Relaxed structures: In0.6875Ga0.3125As0.4375P0.5625/In0.625Ga0.375As0.8125P0.1875 on InP(001)

Each layer is strained to the substrate's lattice, and an alloy is one quasirandom cell.

A superlattice of the two layers (As31Ga15In33P17), relaxed in r2SCAN:
96
Lattice="8.3226 0 0 0 8.3226 0 0 0 34.9943" pbc="T T T"
In 8.32 4.28 0.683
In 0.011 8.198 0.725
In 4.172 4.228 0.751
In 4.146 8.251 0.79
P 2.059 4.199 2.144
P 2.064 8.279 2.226
As 6.273 4.283 2.307
As 6.253 8.185 2.345
In 2.044 2.112 3.593
In 6.281 2.089 3.749
In 2.097 6.202 3.687
Ga 6.221 6.213 3.803
P 4.228 6.134 5.098
As 4.109 2.191 5.184
As 8.26 6.231 5.196
As 0.06 2.083 5.299
Ga 4.151 4.246 6.542
In 4.107 8.249 6.512
Ga 0.012 4.198 6.601
Ga 0.061 8.28 6.582
P 6.228 4.183 7.804
P 2.09 4.287 7.869
As 6.325 8.316 7.893
P 1.997 8.2 7.955
In 2.087 2.104 9.258
In 6.211 2.154 9.324
Ga 2.056 6.22 9.298
In 6.258 6.184 9.37
P 0.125 6.213 10.713
P 4.029 6.23 10.651
As 0.004 2.096 10.834
P 4.134 2.088 10.759
In 4.09 4.192 12.182
In 4.108 8.287 12.158
In 0.063 4.239 12.3
In 0.042 8.233 12.271
As 6.2 4.274 13.737
P 2.121 8.317 13.728
P 2.116 4.158 13.759
As 6.189 8.199 13.754
In 2.119 2.069 15.2
In 6.208 2.088 15.189
In 2.16 6.244 15.19
Ga 6.155 6.221 15.213
As 8.222 6.251 16.526
As 8.318 2.053 16.707
P 4.26 6.171 16.65
As 4.171 2.159 16.83
In 8.308 4.221 18.139
Ga 4.193 4.283 18.101
In 4.225 8.215 18.19
In 8.26 8.242 18.197
As 2.198 4.304 19.548
As 6.136 4.276 19.598
As 2.08 8.186 19.683
P 6.244 8.194 19.734
In 2.139 2.121 21.005
In 6.192 2.07 21.025
Ga 2.067 6.202 21.105
Ga 6.255 6.239 21.083
P 8.32 6.142 22.37
As 0.009 2.183 22.485
As 4.164 6.242 22.476
As 4.159 2.07 22.64
Ga 8.322 4.232 23.809
In 0.007 8.259 23.847
Ga 4.165 4.201 23.889
Ga 4.158 8.274 23.911
As 2.063 4.193 25.201
As 6.263 4.191 25.192
As 2.175 8.305 25.327
As 6.152 8.306 25.317
In 2.117 2.126 26.821
In 6.208 2.132 26.806
In 6.248 6.203 26.842
In 2.076 6.208 26.856
As 8.316 2.07 28.333
P 8.317 6.244 28.287
As 4.168 6.134 28.409
As 4.171 2.202 28.469
In -0.001 4.224 29.804
In 8.285 8.248 29.83
Ga 4.166 4.211 29.904
In 4.203 8.292 29.882
As 2.148 4.259 31.314
As 6.178 4.261 31.315
As 2.065 8.232 31.371
P 6.262 8.212 31.367
In 6.243 2.042 32.732
Ga 6.276 6.276 32.746
In 2.085 2.096 32.8
Ga 2.052 6.237 32.777
P 8.321 6.244 34.052
As 4.169 6.256 34.095
As 4.19 2.065 34.315
As 8.298 2.072 34.309
